Relaxed structures: Fm-3m Au(111) on Pnma LaYO3(110)

8 cells of Au(111) on 1 of LaYO3(110), with [10-1] along [001]; the film is strained by +3.6% and +0.9% in the plane and −3.0% along its normal. The learned potential PET-MAD placed the film on the substrate, for up to three pairs of terminations. DFT then relaxed up to 6 Å on each side of the interface, with the rest of the substrate held and the rest of the film rigid, and the same atoms of each slab alone.

The interface (Au40La16O48Y16), relaxed in r2SCAN+rVV10:
120
Lattice="5.8676 0 0 0 10.437 0 0 0 44.8" pbc="T T F"
La 0.001 0.406 6.961
O 0.98 8.805 7.284
O 3.73 0.076 7.367
O 5.114 2.582 7.647
Y 3.115 2.029 8.339
Y 0.057 7.206 8.376
O 1.216 0.8 8.889
La 2.731 9.196 9.12
O 2.197 3.803 9.227
O 4.95 5.612 9.539
O 1.75 7.033 9.6
La 0.004 3.44 9.692
O 5.052 8.65 9.709
O 4.035 1.315 10.126
Y 2.986 5.399 10.59
Y 5.862 0.146 10.755
O 1.8 9.455 11.311
O 0.74 2.078 11.664
La 0.102 7.219 11.718
O 4.045 3.841 11.885
O 1.202 5.166 12.02
La 3.013 1.761 12.207
O 3.699 6.891 12.229
O 4.741 10.002 12.545
Y 0 3.62 13.162
Y 2.934 8.839 13.162
O 1.126 7.676 13.778
O 2.17 0.339 14.101
La 2.841 5.522 14.151
O 4.741 2.061 14.332
O 1.808 3.412 14.461
La 5.774 10.388 14.642
O 5.104 5.134 14.693
O 4.06 8.234 15.015
Y 2.934 1.853 15.632
Y 0 7.071 15.632
O 1.808 5.908 16.248
La 0.093 3.754 16.621
O 0.764 9.008 16.571
O 4.06 0.294 16.802
O 1.126 1.644 16.931
La 3.027 8.621 17.112
O 3.697 3.366 17.162
O 4.741 6.466 17.485
Y 0 0.085 18.101
Y 2.934 5.303 18.101
O 1.126 4.141 18.718
O 2.17 7.24 19.041
La 2.841 1.986 19.091
O 4.741 8.963 19.272
O 1.808 10.313 19.401
O 5.104 1.599 19.632
La 5.774 6.853 19.582
O 4.06 4.698 19.955
Y 0 3.536 20.571
Y 2.934 8.754 20.571
O 1.741 2.322 21.2
La 0.1 0.182 21.596
O 0.8 5.444 21.551
O 4.171 7.219 21.702
O 1.156 8.556 21.897
O 3.674 10.309 22.022
La 3.091 5.187 22.084
O 4.689 2.988 22.392
Y 2.952 1.775 22.917
Y 0.081 6.961 23.153
O 1.204 0.624 23.758
La 2.916 8.943 23.996
O 4.698 5.375 24.118
O 2.083 6.683 24.115
O 2.258 3.546 24.417
O 5.12 8.567 24.431
La 5.72 3.224 24.544
O 4.247 1.062 24.649
Y 3.107 5.357 25.539
Y 0.07 10.236 25.546
O 2.16 9.767 26.095
La 2.821 1.778 26.285
O 0.545 1.808 26.417
O 4.252 3.705 26.399
Au 0.413 6.753 28.291
Au 1.946 9.229 28.346
Au 3.384 6.733 28.364
Au 4.809 4.162 28.502
Au 1.835 4.343 28.508
Au 4.892 9.168 28.469
Au 0.481 1.552 28.619
Au 3.569 1.165 28.982
Au 1.937 2.414 30.835
Au 0.389 5.003 30.826
Au 3.356 4.977 30.847
Au 1.847 7.5 30.765
Au 4.842 7.483 30.834
Au 0.45 10.151 30.792
Au 4.924 2.456 30.919
Au 3.322 9.89 30.956
Au 1.913 0.578 33.154
Au 4.846 0.578 33.154
Au 0.446 3.187 33.154
Au 3.379 3.187 33.154
Au 1.913 5.796 33.154
Au 4.846 5.796 33.154
Au 0.446 8.406 33.154
Au 3.379 8.406 33.154
Au 0.447 1.456 35.448
Au 3.38 1.456 35.448
Au 1.914 4.065 35.448
Au 4.847 4.065 35.448
Au 0.447 6.675 35.448
Au 3.38 6.675 35.448
Au 1.914 9.284 35.448
Au 4.847 9.284 35.448
Au 1.916 2.34 37.791
Au 4.85 2.34 37.791
Au 0.449 4.949 37.791
Au 3.383 4.949 37.791
Au 1.916 7.558 37.791
Au 4.85 7.558 37.791
Au 0.449 10.168 37.791
Au 3.383 10.168 37.791

The strained slab of Fm-3m Au(111) alone (Au40), relaxed in r2SCAN+rVV10:
40
Lattice="5.8676 0 0 0 10.437 0 0 0 22.4" pbc="T T F"
Au 0.456 1.405 6.611
Au 3.39 1.401 6.611
Au 1.922 4.012 6.611
Au 4.855 4.012 6.611
Au 0.454 6.623 6.612
Au 3.387 6.62 6.611
Au 1.921 9.232 6.611
Au 4.854 9.23 6.611
Au 1.921 2.302 8.916
Au 4.855 2.302 8.916
Au 0.454 4.911 8.915
Au 3.387 4.911 8.916
Au 1.92 7.521 8.916
Au 4.854 7.52 8.916
Au 0.453 10.13 8.916
Au 3.387 10.13 8.916
Au 1.92 0.602 11.2
Au 4.854 0.602 11.2
Au 0.453 3.211 11.2
Au 3.387 3.211 11.2
Au 1.92 5.82 11.2
Au 4.854 5.82 11.2
Au 0.453 8.43 11.2
Au 3.387 8.43 11.2
Au 0.454 1.48 13.493
Au 3.388 1.48 13.493
Au 1.921 4.089 13.493
Au 4.855 4.089 13.493
Au 0.454 6.699 13.493
Au 3.388 6.699 13.493
Au 1.921 9.308 13.493
Au 4.855 9.308 13.493
Au 1.924 2.364 15.836
Au 4.857 2.364 15.836
Au 0.457 4.973 15.836
Au 3.39 4.973 15.836
Au 1.924 7.582 15.836
Au 4.857 7.582 15.836
Au 0.457 10.192 15.836
Au 3.39 10.192 15.836
